Relaxed structures: amorphous SiO2/HfO2 with an oxide layer of 50% Be and 50% Yb

Each slab has the added oxide between SiO2 below and HfO2 above. Learned potentials melted, quenched and relaxed it. DFT then relaxed only its middle, for up to 12 steps.

A slab (Be4Hf24O106Si24Yb4), relaxed in r2SCAN:
162
Lattice="10.5 0 0 0 10.5 0 0 0 28" pbc="T T F"
O 3.771 7.743 5.09
O 9.585 5.311 5.193
O 9.465 2.635 5.316
O 9.933 0.17 5.368
O 1.26 6.575 5.367
O 5.697 9.625 5.37
O 1.648 9.165 5.467
O 7.476 1.032 5.73
O 9.752 8.157 5.746
Si 2.315 7.725 5.786
Si 10.224 6.617 5.931
O 6.062 6.858 5.861
Si 5.131 8.196 5.876
Si 9.016 1.282 6.084
O 4.958 1.707 6.067
Si 9.757 3.975 6.121
Si 0.182 9.459 6.083
Si 6.038 0.501 6.193
O 5.662 4.224 6.435
O 0.708 3.971 6.838
Si 4.71 3.021 7.005
O 3.136 3.356 7.033
Si 5.891 5.716 7.035
O 8.655 4.036 7.31
O 2.402 7.455 7.396
O 4.741 8.423 7.447
O 9.818 6.382 7.503
O 9.345 1.273 7.704
O 0.458 9.829 7.659
O 6.136 0.165 7.753
Si 1.774 3.389 7.903
O 4.539 5.926 7.926
O 7.151 5.95 8.024
Si 8.667 5.42 8.144
Si 3.788 7.325 8.203
O 1.317 1.88 8.334
Si 0.189 0.711 8.493
O 5.104 2.772 8.549
O 1.571 4.371 9.197
Si 6.396 10.49 9.373
O 9.359 5.136 9.597
O 3.522 7.67 9.774
O 7.956 10.302 9.759
O 10.479 0.216 9.98
O 5.563 9.245 10.026
Si 5.141 2.606 10.132
Si 0.33 4.706 10.206
O 5.991 1.248 10.309
O 3.162 10.218 10.645
O 3.648 2.347 10.718
O 5.876 3.899 10.722
Si 4.127 8.905 10.701
Si 9.141 10.423 10.851
O 10.403 3.37 11.072
O 0.731 5.776 11.344
Si 3.064 1.082 11.587
O 9.148 9.038 11.663
O 9.269 1.151 11.925
O 1.505 1.392 11.91
Si 0.085 2.106 12.125
Si 6.32 4.569 12.146
O 6.083 6.151 12.161
O 4.102 8.31 12.23
Yb 2.439 6.599 12.477
O 7.798 4.173 12.578
O 3.917 0.859 12.91
Yb 9.64 4.876 12.878
O 2.436 4.457 13.054
O 5.256 3.838 13.204
Si 9.444 8.659 13.215
Be 5.406 6.92 13.276
O 9.522 7.025 13.292
O 0.015 2.867 13.552
O 0.284 9.421 13.721
Si 3.895 4.49 13.754
O 4.146 6.104 13.856
Yb 4.642 9.78 14.018
O 1.482 7.035 14.196
O 8.264 9.182 14.186
O 5.99 7.968 14.296
Be 10.448 6.694 14.561
O 10.312 5.148 14.997
Yb 1.337 3.622 15.075
O 3.579 3.69 15.151
Si 7.093 8.775 15.202
O 3.132 9.307 15.181
Hf 1.309 8.775 15.311
O 6.291 10.18 15.538
O 10.065 7.578 15.826
Be 4.809 3.669 16.037
O 7.478 7.923 16.567
O 0.985 2.376 16.832
O 5.477 2.575 16.805
O 1.625 4.939 16.917
O 4.967 5.008 16.862
O 0.932 10.029 16.901
Hf 10.318 6.049 17.065
O 1.729 7.494 17.075
O 8.47 10.285 17.069
O 8.419 2.287 17.184
O 8.384 5.335 17.168
O 4.851 7.506 17.247
Hf 6.669 0.879 17.295
Hf 6.577 6.246 17.437
Hf 10.074 0.938 17.505
Hf 3.251 6.199 17.515
O 4.732 0.23 17.617
Be 3.473 0.702 18.308
Hf 1.453 3.475 18.515
Hf 8.395 8.828 18.522
Hf 5.024 3.47 18.623
Hf 8.443 3.687 18.583
Hf 1.274 8.823 18.599
Hf 4.812 8.952 18.646
O 10.278 4.617 18.663
O 3.259 4.607 18.783
O 6.618 4.682 18.823
O 10.067 7.393 18.756
O 6.679 9.868 18.762
O 3.19 2.081 18.928
O 2.943 9.894 18.904
O 10.083 9.964 18.997
O 6.594 2.102 19.072
O 10.245 2.151 19.098
O 3.15 7.368 19.13
O 6.808 7.354 19.059
O 1.407 3.281 20.69
O 4.913 3.28 20.684
O 8.411 3.281 20.687
O 1.412 8.532 20.7
O 4.914 8.533 20.7
O 8.415 8.535 20.701
O 1.411 0.754 20.887
O 4.912 0.753 20.887
O 8.412 0.754 20.894
O 1.413 6.006 20.888
O 4.913 6.006 20.883
O 8.412 6.009 20.889
Hf 3.162 1.87 21.17
Hf 6.662 1.869 21.172
Hf 10.161 1.872 21.176
Hf 3.163 7.123 21.181
Hf 6.662 7.124 21.18
Hf 10.163 7.124 21.182
Hf 1.411 4.535 22.274
Hf 4.912 4.533 22.269
Hf 8.41 4.533 22.272
Hf 1.412 9.788 22.283
Hf 4.911 9.787 22.284
Hf 8.412 9.786 22.287
O 3.163 3.242 22.639
O 6.66 3.239 22.641
O 10.158 3.241 22.647
O 3.162 0.437 22.705
O 6.658 0.435 22.708
O 10.163 0.437 22.709
O 3.163 5.682 22.702
O 6.66 5.681 22.701
O 10.162 5.682 22.702
O 3.162 8.494 22.654
O 6.663 8.491 22.656
O 10.165 8.494 22.657

A slab (Be4Hf24O106Si24Yb4), relaxed in r2SCAN:
162
Lattice="10.5 0 0 0 10.5 0 0 0 28" pbc="T T F"
O 0.125 0.099 5.023
O 0.422 7.996 5.081
O 2.744 9.601 5.23
O 8.546 9.056 5.327
O 8.246 1.367 5.448
Si 1.164 9.407 5.489
O 7.656 3.997 5.632
O 8.871 6.288 5.59
Si 9.131 0.048 5.73
Si 9.46 7.758 5.811
O 4.395 0.877 6.18
O 6.388 6.367 6.167
O 4.925 8.612 6.245
Si 7.792 2.586 6.437
Si 7.702 5.45 6.366
Si 3.871 9.848 6.415
O 3.899 6.18 6.887
Si 5.206 7.167 6.928
O 3.931 3.467 6.991
O 6.352 2.299 7.091
O 1.158 9.436 7.1
Si 4.771 2.083 7.223
O 9.624 7.905 7.446
O 9.299 10.493 7.359
O 8.867 2.793 7.648
Si 3.706 4.853 7.823
Si 10.282 9.322 7.907
O 7.91 5.144 7.972
O 3.472 9.816 8.003
O 2.251 5.004 8.522
O 5.641 7.363 8.493
O 4.45 1.598 8.736
Si 8.786 3.986 8.759
O 4.797 5.013 9.073
O 10.255 4.5 9.199
Si 3.866 0.197 9.294
O 10.341 9.535 9.47
Si 1.295 4.377 9.682
Si 5.106 6.487 9.752
O 1.597 2.838 10.087
O 8.017 3.356 10.052
O 2.531 0.43 10.168
O 5.025 10.11 10.264
O 3.692 6.968 10.422
O 1.087 7.707 10.672
O 8.867 7.684 10.657
O 6.317 6.652 10.828
Si 10.236 8.601 10.784
O 1.665 5.239 10.993
Si 2.257 1.751 11.077
Si 2.262 6.739 11.193
O 6.705 1.396 11.432
Si 7.963 2.478 11.424
Si 7.467 7.622 11.473
Si 5.97 10.45 11.53
O 6.901 9.145 11.713
O 9.265 1.678 11.803
O 3.614 2.171 11.83
O 10.17 9.539 12.059
Be 10.206 0.552 12.191
O 1.253 1.218 12.293
O 7.706 3.71 12.56
O 2.466 6.953 12.769
O 4.966 0.016 12.896
O 7.795 6.995 12.926
Be 3.979 1.246 12.954
O 1.318 3.21 13.895
Si 1.42 1.56 14.001
Si 8.287 4.156 13.986
O 0.073 0.528 14.219
O 3.052 1.229 14.195
O 9.461 5.29 14.336
Be 5.722 4.364 14.508
O 5.375 2.912 14.619
O 4.573 5.402 14.615
Yb 1.895 7.08 14.637
O 6.998 10.431 14.688
O 8.716 2.826 14.803
Hf 8.233 7.022 14.799
O 9.435 8.544 14.78
Hf 5.311 9.674 14.812
O 7.104 4.953 14.891
Yb 3.299 3.434 15.025
O 6.237 7.732 14.966
Si 10.408 9.754 15.21
O 3.806 7.881 15.27
Si 4.971 6.769 15.416
O 1.392 9.045 15.376
Yb 0.088 3.75 15.607
Yb 6.993 1.758 15.671
O 1.36 1.867 15.831
O 1.901 5.215 15.766
O 5.02 0.141 16.522
O 10.185 10.104 16.81
O 5.344 6.296 16.933
O 8.222 6.761 16.959
O 3.545 3.143 17.137
O 0.403 7.068 17.105
O 8.931 3.994 17.188
O 7.727 0.764 17.444
O 6.41 3.199 17.454
Hf 1.424 8.845 17.466
Hf 7.194 5.085 17.566
Hf 1.901 1.852 17.732
O 0.975 3.698 17.687
Hf 1.706 5.616 17.812
O 2.631 10.383 17.91
O 2.821 7.428 17.979
Be 7.067 1.893 18.374
Hf 4.581 0.065 18.511
Hf 9.199 0.095 18.657
O 0.181 1.607 18.748
Hf 9.441 7.176 18.708
Hf 4.661 3.391 18.816
Hf 4.58 6.846 18.835
Hf 9.81 3.598 18.903
O 5.1 8.742 18.891
O 0.23 8.879 18.999
O 5.678 1.62 19.1
O 5.729 5.169 19.06
O 3.171 5.21 19.186
O 0.244 5.542 19.152
O 8.248 8.818 19.233
O 3.16 1.938 19.318
O 8.267 5.374 19.26
O 8.297 2.051 19.354
O 4.172 0.088 20.904
O 9.424 0.09 20.915
O 4.172 3.595 20.909
O 9.423 3.592 20.917
O 4.171 7.088 20.906
O 9.425 7.087 20.916
O 1.645 0.088 21.102
O 6.897 0.089 21.105
O 1.642 3.592 21.096
O 6.898 3.59 21.106
O 1.642 7.086 21.102
O 6.896 7.09 21.108
Hf 2.761 1.841 21.384
Hf 8.014 1.839 21.396
Hf 2.763 5.339 21.388
Hf 8.014 5.341 21.4
Hf 2.76 8.837 21.386
Hf 8.012 8.84 21.398
Hf 0.179 0.088 22.497
Hf 5.422 0.088 22.49
Hf 0.18 3.589 22.497
Hf 5.426 3.59 22.493
Hf 0.177 7.087 22.5
Hf 5.422 7.089 22.494
O 1.327 1.842 22.913
O 4.129 1.84 22.858
O 6.571 1.839 22.917
O 9.384 1.839 22.87
O 1.326 5.335 22.92
O 4.128 5.348 22.867
O 6.57 5.338 22.922
O 9.381 5.345 22.876
O 1.327 8.836 22.919
O 4.129 8.841 22.859
O 6.571 8.84 22.922
O 9.385 8.841 22.869

A slab (Be4Hf24O106Si24Yb4), relaxed in r2SCAN:
162
Lattice="10.5 0 0 0 10.5 0 0 0 28" pbc="T T F"
O 7.008 1.477 5.065
O 7.602 4.289 5.098
O 7.91 9.407 5.15
O 3.692 1.853 5.265
O 8.846 6.849 5.323
O 3.615 4.779 5.366
O 2.352 7.379 5.441
O 5.194 10.15 5.469
O 0.074 8.82 5.673
Si 6.789 10.482 5.709
Si 7.038 2.917 5.835
O 2.514 9.981 5.767
Si 9.007 8.393 5.876
Si 3.836 0.393 6.019
Si 3.943 3.288 6.02
Si 7.943 5.652 5.97
Si 2.973 6.073 6.188
Si 1.629 8.667 6.161
O 6.534 6.389 6.282
O 5.534 3.272 6.375
O 1.665 5.462 6.939
O 8.116 2.613 7.001
O 2.869 3.189 7.249
O 4.109 6.675 7.194
O 8.678 5.124 7.334
O 6.96 10.434 7.33
O 8.649 8.45 7.474
O 3.984 0.674 7.624
O 0.127 3.354 7.553
Si 5.672 6.67 7.614
Si 1.584 4.051 7.717
Si 9.042 3.619 7.849
O 1.655 8.47 7.788
O 6.181 8.06 8.309
Si 7.398 9.168 8.25
O 5.913 5.393 8.582
O 4.794 3.066 8.927
Si 4.505 1.481 8.97
O 1.84 4.3 9.302
Si 1.818 8.101 9.329
O 8.79 3.444 9.409
O 5.931 0.956 9.489
O 2.727 6.788 9.502
Si 5.39 4.351 9.698
O 7.526 9.537 9.822
O 0.42 7.79 10.079
O 2.548 9.286 10.126
O 3.453 1.182 10.198
Si 2.647 5.358 10.204
O 4.16 4.949 10.559
Si 6.411 10.439 10.646
Be 8.031 3.543 10.651
O 6.539 4.052 10.805
Si 3.474 10.259 10.979
O 4.99 9.698 11.103
O 1.872 5.425 11.616
Si 0.081 8.127 11.627
O 9.922 9.553 11.789
O 7.078 0.607 11.911
O 8.379 3.487 12.185
O 9.633 6.93 12.206
Be 6.777 4.327 12.408
O 1.447 8.114 12.55
O 2.759 10.45 12.489
Si 1.88 4.519 12.912
O 7.359 5.739 12.939
O 3.007 3.326 13.048
O 0.506 3.652 13.003
Yb 8.59 10.366 13.077
O 9.898 1.553 13.263
Si 9.455 3.117 13.313
Si 8.416 6.894 13.251
O 7.667 8.35 13.425
Si 2.15 9.208 13.488
O 5.85 3.896 13.623
Yb 1.493 1.648 13.686
Be 4.388 3.664 13.912
O 1.95 5.447 14.219
O 1.107 10.142 14.362
O 3.193 8.635 14.512
O 9.019 3.56 14.796
O 8.831 6.644 14.845
Yb 7.271 4.895 15.06
O 8.985 9.891 15.22
O 3.833 3.926 15.36
O 6.01 9.812 15.408
Hf 7.455 8.45 15.475
Si 2.721 5.074 15.605
O 0.887 1.782 15.769
Be 2.719 8.027 15.839
O 6.269 6.79 15.857
O 3.287 6.512 16.084
Hf 0.138 10.325 16.216
O 1.158 8.355 16.494
O 1.493 4.727 16.668
O 6.629 4.112 16.915
Yb 10.251 6.651 16.989
Hf 5.001 10.201 16.993
O 3.771 1.398 17.127
Hf 10.332 3.072 17.052
O 8.736 8.154 17.086
O 3.642 8.595 17.113
O 9.369 1.312 17.235
O 9.212 4.775 17.161
Hf 4.948 6.823 17.413
O 6.295 1.12 17.607
Hf 5.149 3.002 17.715
O 4.184 4.861 17.738
O 6.066 8.718 17.867
O 1.206 10.307 18.15
O 1.254 3.013 18.483
Hf 7.728 4.725 18.641
O 1.246 6.622 18.574
Hf 2.26 8.456 18.607
Hf 2.47 1.318 18.7
Hf 7.927 1.39 18.711
Hf 2.427 4.926 18.685
O 6.502 6.357 18.658
Hf 7.728 8.117 18.795
O 9.067 3.08 19.102
O 3.657 6.824 19.144
O 3.697 2.988 19.222
O 6.506 3.101 19.161
O 8.989 6.527 19.169
O 8.563 10.03 19.2
O 3.62 10.114 19.188
O 2.501 1.347 20.812
O 7.751 1.329 20.811
O 2.502 4.841 20.805
O 7.751 4.83 20.806
O 2.501 8.349 20.809
O 7.751 8.333 20.809
O 5.031 1.338 21.005
O 10.281 1.34 21.007
O 5.03 4.838 21.001
O 10.28 4.837 21.007
O 5.03 8.341 21.003
O 10.279 8.342 21.009
Hf 3.915 3.088 21.29
Hf 9.166 3.087 21.293
Hf 3.919 6.589 21.287
Hf 9.168 6.587 21.292
Hf 3.914 10.09 21.294
Hf 9.165 10.089 21.296
Hf 1.251 1.343 22.399
Hf 6.5 1.333 22.396
Hf 1.256 4.84 22.394
Hf 6.503 4.832 22.391
Hf 1.253 8.343 22.396
Hf 6.502 8.333 22.394
O 0.106 3.092 22.823
O 2.549 3.096 22.767
O 5.354 3.086 22.818
O 7.796 3.081 22.764
O 0.111 6.592 22.818
O 2.552 6.593 22.759
O 5.358 6.586 22.815
O 7.8 6.577 22.764
O 0.104 10.095 22.825
O 2.547 10.094 22.769
O 5.353 10.086 22.822
O 7.795 10.078 22.77

A slab (Be4Hf24O106Si24Yb4), relaxed in r2SCAN:
162
Lattice="10.5 0 0 0 10.5 0 0 0 28" pbc="T T F"
O 0.666 5.363 5.013
O 9.705 2.914 5.095
O 2.442 7.147 5.383
O 10.183 0.298 5.522
O 4.953 0.424 5.454
O 7.594 1.298 5.533
O 0.193 8.203 5.62
O 2.316 9.972 5.62
Si 10.303 4.247 5.829
Si 0.956 6.766 5.837
Si 9.18 1.547 5.872
O 4.221 5.457 5.862
O 5.508 2.968 5.989
Si 6.073 1.426 6.136
O 6.653 5.391 6.127
O 4.506 8.368 6.082
Si 0.749 9.684 6.085
Si 3.874 9.891 6.157
O 9.153 5.271 6.288
Si 3.725 6.947 6.319
Si 5.353 4.503 6.506
Si 7.882 5.614 7.132
O 0.578 3.699 7.15
O 0.909 6.389 7.436
O 9.308 1.839 7.47
O 6.154 0.969 7.702
O 0.769 9.697 7.719
O 3.804 10.355 7.721
O 7.91 7.113 7.783
O 3.369 6.848 7.915
O 5.13 4.514 8.127
Si 10.492 2.656 8.246
O 7.689 4.542 8.353
O 1.204 1.643 8.624
Si 2.011 6.292 8.622
Si 4.909 0.551 8.671
Si 1.053 0.059 9.079
Si 6.275 4.621 9.298
Si 7.606 7.3 9.355
O 9.927 3.4 9.53
O 4.73 1.906 9.612
O 6.3 6.296 9.64
O 7.257 8.825 9.67
O 4.829 9.832 9.8
O 2.254 9.957 9.971
O 7.265 3.043 10.127
O 10.269 10.454 10.056
O 8.82 6.712 10.234
O 5.359 4.204 10.627
Si 8.833 3.158 10.693
Si 3.565 9.328 10.726
O 6.623 0.762 10.792
Si 5.867 2.286 10.789
O 3.586 7.718 10.888
Si 6.961 9.701 11.035
Si 9.634 0.258 11.511
O 9.213 1.833 11.509
O 8.911 4.449 11.619
Yb 5.11 6.278 11.628
Si 8.603 6.049 11.719
O 8.418 9.758 11.77
O 6.007 8.836 12.028
O 7.117 6.245 12.253
O 3.674 10.016 12.29
O 5.59 2.373 12.386
O 9.801 6.657 12.619
O 0.127 0.055 12.774
Be 5.119 9.498 13.028
O 4.304 5.777 13.522
Si 5.558 2.494 14.005
O 1.481 6.41 14.018
Si 10.352 6.248 14.083
Hf 3.256 0.318 14.199
Si 10.495 0.77 14.258
O 1.526 1.404 14.375
O 4.047 2.091 14.412
O 9.693 2.171 14.361
O 6.118 3.969 14.467
Be 5.367 5.334 14.549
Be 3 5.961 14.471
O 5.039 9.899 14.484
O 9.9 4.756 14.561
O 6.621 1.587 14.851
Yb 1.048 3.446 15.002
O 10.035 7.352 15.233
Yb 8.077 3.144 15.343
O 2.716 4.649 15.416
O 10.008 10.272 15.415
O 3.226 7.181 15.529
O 2.385 9.739 15.653
Hf 1.376 7.903 15.819
O 5.587 6.142 15.877
Be 4.636 7.415 16.061
Yb 6.072 0.099 16.605
O 8.336 1.669 16.952
O 4.899 8.622 17.022
O 0.963 3.655 17.101
O 4.108 0.879 17.222
O 7.484 4.075 17.205
O 7.824 9.42 17.285
O 0.807 1.128 17.405
O 4.316 3.715 17.387
Hf 2.562 4.915 17.405
O 0.662 9.04 17.419
Hf 9.515 0.1 17.457
O 1.387 6.614 17.471
Hf 5.829 5.111 17.645
Hf 2.397 10.483 17.696
O 3.976 6.158 18.222
O 6.211 1.442 18.558
Hf 7.834 2.711 18.749
O 6.371 6.735 18.682
O 9.304 6.806 18.731
Hf 4.417 2.322 18.806
Hf 7.776 8.138 18.842
Hf 0.763 2.613 18.853
Hf 0.474 7.709 18.901
Hf 4.543 7.947 18.857
O 2.677 9.006 19.148
O 2.549 1.431 19.156
O 9.499 1.437 19.172
O 9.566 3.844 19.288
O 6.038 3.893 19.346
O 2.344 4.041 19.276
O 9.555 9.319 19.298
O 6.054 9.212 19.395
O 4.285 2.824 20.949
O 7.784 2.829 20.948
O 0.791 8.078 20.936
O 4.285 8.076 20.947
O 7.784 8.078 20.939
O 0.782 2.827 20.954
O 0.789 0.107 21.133
O 4.29 0.103 21.145
O 7.787 0.106 21.14
O 0.79 5.352 21.138
O 4.288 5.352 21.139
O 7.788 5.356 21.137
Hf 2.539 4.237 21.432
Hf 6.038 4.238 21.428
Hf 9.537 4.24 21.433
Hf 2.537 9.489 21.424
Hf 6.038 9.49 21.43
Hf 9.538 9.493 21.418
Hf 0.787 1.572 22.534
Hf 4.289 1.575 22.534
Hf 7.788 1.577 22.532
Hf 0.791 6.829 22.522
Hf 4.289 6.823 22.529
Hf 7.789 6.828 22.525
O 9.54 0.429 22.95
O 2.537 2.869 22.908
O 6.036 2.869 22.903
O 9.531 2.873 22.91
O 2.532 8.121 22.899
O 6.041 8.118 22.902
O 9.539 8.124 22.889
O 2.534 0.426 22.953
O 6.04 0.427 22.96
O 2.54 5.679 22.954
O 6.039 5.677 22.953
O 9.54 5.683 22.952

A slab (Be4Hf24O106Si24Yb4), relaxed in r2SCAN:
162
Lattice="10.5 0 0 0 10.5 0 0 0 29" pbc="T T F"
O 9.567 7.525 5.424
O 6.724 8.22 5.403
O 1.742 6.793 5.88
O 4.538 7.1 5.924
Si 8.147 7.855 6.192
Si 5.357 8.448 6.341
Si 0.199 6.823 6.402
O 7.968 3.675 6.573
O 10.166 5.298 6.652
Si 3.17 6.574 6.652
O 4.016 9.436 6.683
O 6.979 1.038 6.865
O 5.403 3.307 6.853
O 3.407 5.007 6.904
O 7.877 6.436 7.037
O 8.493 9.266 6.974
Si 6.842 2.643 7.201
Si 8.683 5.002 7.258
O 6.141 8.973 7.698
Si 7.304 10.127 7.686
Si 4.506 4.257 7.819
O 0.11 7.643 7.804
O 3.148 7.397 8.057
Si 3.329 9.028 8.132
O 1.824 9.548 8.381
O 5.345 5.358 8.733
O 6.963 2.756 8.811
O 3.683 3.305 8.831
O 8.854 4.557 8.832
Si 0.592 8.653 8.968
O 7.638 0.006 9.212
O 4.172 9.455 9.447
O 9.391 1.949 9.458
O 10.077 9.801 9.452
Si 8.354 3.19 9.566
Si 9.024 0.405 9.956
Si 5.36 5.708 10.315
O 1.008 7.867 10.327
Si 3.347 3.586 10.407
O 4.438 7.036 10.57
O 2.035 4.55 10.679
Si 4.361 8.617 10.832
O 4.603 4.432 11.025
O 6.755 6.064 10.969
O 3.094 2.161 11.127
O 8.158 3.427 11.162
O 8.782 0.352 11.492
O 10.121 5.111 11.683
Si 1.569 8.158 11.82
O 3.045 8.823 11.755
O 5.677 9.025 11.781
Si 1.227 5.148 11.942
Si 8.905 4.239 12.318
O 1.648 6.644 12.456
Si 3.228 1.656 12.669
O 0.714 9.161 12.741
O 4.431 0.567 12.757
Be 8.513 0.027 12.897
Yb 6.768 6.899 12.853
Si 5.634 10.075 13.093
O 1.799 1.038 13.169
O 7.828 5.044 13.212
O 8.427 8.299 13.181
O 1.516 4.216 13.255
O 3.76 2.915 13.51
O 7.059 0.17 13.569
O 9.6 3.389 13.594
Si 0.658 10.48 13.724
O 9.627 0.469 13.905
O 5.15 5.954 14.062
O 5.215 9.026 14.292
Si 0.528 3.683 14.414
Be 3.86 6.39 14.703
Si 8.786 8.085 14.723
Hf 4.877 3.863 14.771
O 6.036 2.126 14.976
O 3.024 7.744 14.956
O 7.825 6.813 15.123
O 1.048 10.034 15.242
Yb 8.346 4.635 15.281
O 0.078 5.034 15.348
O 10.281 7.736 15.343
Si 4.095 8.949 15.5
O 0.944 2.682 15.569
O 3.239 5.274 15.602
O 8.396 9.32 15.716
Hf 7.667 0.974 15.761
O 3.576 10.461 15.809
Hf 1.452 6.607 15.902
Be 4.997 1.57 16.085
O 6.386 4.581 16.093
Be 2.08 0.146 16.191
O 8.526 2.703 16.222
O 4.064 2.846 16.307
Yb 6.355 6.908 16.64
O 4.812 8.235 16.729
Hf 10.236 9.309 16.984
O 5.974 0.86 17.115
O 8.943 0.385 17.388
Yb 0.136 3.577 17.414
O 1.364 7.824 17.418
O 1.33 0.13 17.542
O 8.444 5.229 17.617
O 1.611 5.344 17.565
Hf 3.421 4.184 17.697
O 5.042 5.609 17.838
Hf 6.681 4.08 18.157
O 2.067 2.86 18.272
O 9.441 8.07 18.311
O 4.897 3.137 18.718
O 6.742 7.522 18.653
O 7.291 2.439 19.006
O 10.218 2.374 19.047
Hf 5.389 1.198 19.128
Hf 1.544 1.176 19.219
Hf 8.594 6.557 19.189
Hf 1.721 6.679 19.203
Hf 8.729 1.034 19.262
Hf 4.936 6.911 19.379
O 3.297 7.913 19.395
O 3.502 0.523 19.583
O 3.282 5.351 19.638
O 10.419 5.685 19.691
O 6.907 0.028 19.766
O 6.907 5.243 19.768
O 10.432 10.446 19.787
O 1.652 1.287 21.365
O 5.164 1.288 21.362
O 8.658 1.294 21.362
O 1.661 6.536 21.357
O 5.156 6.539 21.36
O 8.656 6.542 21.357
O 5.157 4.009 21.55
O 1.658 4.007 21.553
O 8.657 4.014 21.557
O 1.655 9.259 21.554
O 5.157 9.261 21.559
O 8.656 9.264 21.553
Hf 3.407 5.125 21.84
Hf 6.906 5.128 21.84
Hf 10.409 5.126 21.84
Hf 3.406 10.373 21.845
Hf 6.907 10.38 21.847
Hf 10.406 10.379 21.846
Hf 1.656 2.54 22.948
Hf 5.158 2.542 22.944
Hf 8.657 2.541 22.949
Hf 1.656 7.787 22.943
Hf 5.156 7.788 22.946
Hf 8.656 7.792 22.942
O 3.409 1.245 23.314
O 6.911 1.247 23.322
O 10.404 1.246 23.323
O 3.407 6.493 23.315
O 6.906 6.496 23.314
O 10.409 6.495 23.311
O 3.408 3.687 23.37
O 6.904 3.69 23.369
O 10.408 3.689 23.372
O 3.403 8.935 23.373
O 6.907 8.937 23.372
O 10.405 8.937 23.37

A slab (Be4Hf24O106Si24Yb4), relaxed in r2SCAN:
162
Lattice="10.5 0 0 0 10.5 0 0 0 29" pbc="T T F"
O 8.241 4.316 5.483
O 5.349 4.508 5.616
O 0.232 5.026 5.603
O 10.277 2.437 6.005
O 2.716 5.594 6.016
O 0.695 7.567 6.073
Si 9.689 3.949 6.189
Si 6.854 4.629 6.298
O 0.072 10.287 6.251
O 8.18 1.117 6.445
Si 1.188 6.043 6.42
O 2.595 9.152 6.432
Si 3.985 4.705 6.542
O 5.634 1.477 6.665
Si 0.996 9.025 6.74
Si 9.772 1.103 6.803
O 3.477 3.138 6.78
O 6.851 6.189 6.808
O 5.046 8.304 7.244
Si 7.044 1.832 7.36
O 6.988 3.467 7.449
Si 4.295 1.884 7.477
Si 3.743 9.258 7.581
Si 5.669 6.847 7.747
O 3.729 0.395 7.795
O 9.613 4.097 7.816
O 4.532 5.652 7.792
O 0.929 5.877 8.031
O 0.747 9.041 8.35
O 9.845 1.242 8.455
O 7.288 1.22 8.856
O 4.702 2.615 8.862
Si 10.188 5.199 8.854
O 8.358 9.087 8.914
O 3.22 8.6 8.974
O 8.946 6.193 9.139
O 6.398 7.083 9.172
Si 8.609 0.299 9.29
Si 8.002 7.544 9.443
Si 1.694 8.615 9.607
O 0.302 4.543 10.179
Si 4.492 3.357 10.308
O 2.864 3.576 10.339
O 1.314 7.292 10.406
O 1.546 9.884 10.628
O 5.168 4.727 10.846
O 8.715 0.304 10.877
Si 1.511 3.964 11.097
O 7.99 7.575 11.07
O 5.042 2.199 11.331
Be 0.97 6.504 11.636
O 0.927 2.643 11.786
O 3.61 0.106 12.065
Si 2.111 10.017 12.114
O 1.749 5.162 12.208
Yb 5.644 6.179 12.264
Si 8.713 7.09 12.443
Si 4.649 1.253 12.543
O 10.21 6.557 12.53
Yb 8.156 0.34 12.847
O 2.17 8.515 12.776
O 7.625 6.033 13.028
O 1.198 0.396 13.098
O 5.944 0.404 13.118
Si 0.569 1.892 13.172
O 8.647 8.541 13.258
O 9.503 1.765 13.382
O 4.744 8.077 13.387
O 4.001 2.096 13.748
Si 3.199 8.124 13.957
O 5.348 5.46 14.208
O 1.385 2.771 14.307
Yb 1.158 4.969 14.354
O 2.689 6.753 14.656
Si 8.524 8.523 14.922
Hf 5.465 9.754 14.863
O 7.58 3.128 15.026
O 7.515 9.813 14.989
O 9.803 4.408 15.15
Yb 7.309 5.202 15.134
O 3.319 9.34 15.053
O 10.069 8.836 15.392
Hf 3.099 2.32 15.461
O 2.882 4.342 15.638
O 8.07 7.159 15.552
Si 8.991 3.108 15.793
Hf 4.235 5.758 15.815
O 4.923 0.846 15.953
O 9.691 1.673 16.074
O 5.565 8.175 16.094
O 1.996 0.827 16.203
Be 2.671 9.883 16.403
O 5.67 4.92 16.896
Si 10.464 8.541 16.932
O 8.653 3.629 17.339
O 10.374 6.996 17.343
O 1.414 9.226 17.268
Hf 0.384 0.974 17.429
O 3.599 2.541 17.539
O 3.849 6.825 17.546
O 9.514 9.639 17.736
O 3.782 9.787 17.739
Hf 5.069 1.171 17.984
O 0.88 2.763 17.996
Hf 5.334 8.31 18.023
O 6.419 10.1 18.334
Be 5.775 4.307 18.385
O 6.249 2.68 18.474
Hf 8.115 3.203 19.129
O 1.582 4.999 19.076
O 1.5 0.731 19.238
Hf 2.45 2.774 19.154
Hf 0.016 6.316 19.18
O 6.886 7.675 19.159
Hf 8.172 9.616 19.24
Hf 3.118 6.205 19.274
Hf 2.468 9.51 19.278
O 6.875 4.906 19.36
O 1.572 7.669 19.449
O 8.864 1.083 19.517
O 4.129 4.478 19.603
O 4.011 1.104 19.717
O 9.454 4.672 19.78
O 9.386 7.985 19.795
O 4.104 8.102 19.753
Be 7.209 6.305 19.885
O 2.811 2.806 21.346
O 8.06 2.8 21.346
O 2.809 6.301 21.345
O 8.059 6.303 21.345
O 2.809 9.8 21.344
O 8.059 9.802 21.346
O 0.09 2.801 21.542
O 5.338 2.801 21.543
O 0.088 6.297 21.542
O 5.338 6.303 21.541
O 0.086 9.8 21.542
O 5.339 9.802 21.542
Hf 4.227 1.051 21.826
Hf 9.475 1.051 21.828
Hf 9.475 4.548 21.829
Hf 4.224 4.552 21.829
Hf 9.474 8.048 21.828
Hf 4.224 8.052 21.828
Hf 1.562 2.8 22.932
Hf 6.812 2.801 22.932
Hf 1.562 6.298 22.932
Hf 6.811 6.301 22.931
Hf 1.561 9.799 22.929
Hf 6.813 9.801 22.933
O 2.859 1.052 23.297
O 8.109 1.054 23.303
O 2.858 4.554 23.304
O 8.106 4.552 23.3
O 2.859 8.051 23.302
O 8.11 8.051 23.304
O 0.417 1.051 23.355
O 5.667 1.05 23.357
O 0.415 4.549 23.358
O 5.665 4.553 23.356
O 0.418 8.049 23.352
O 5.668 8.053 23.355
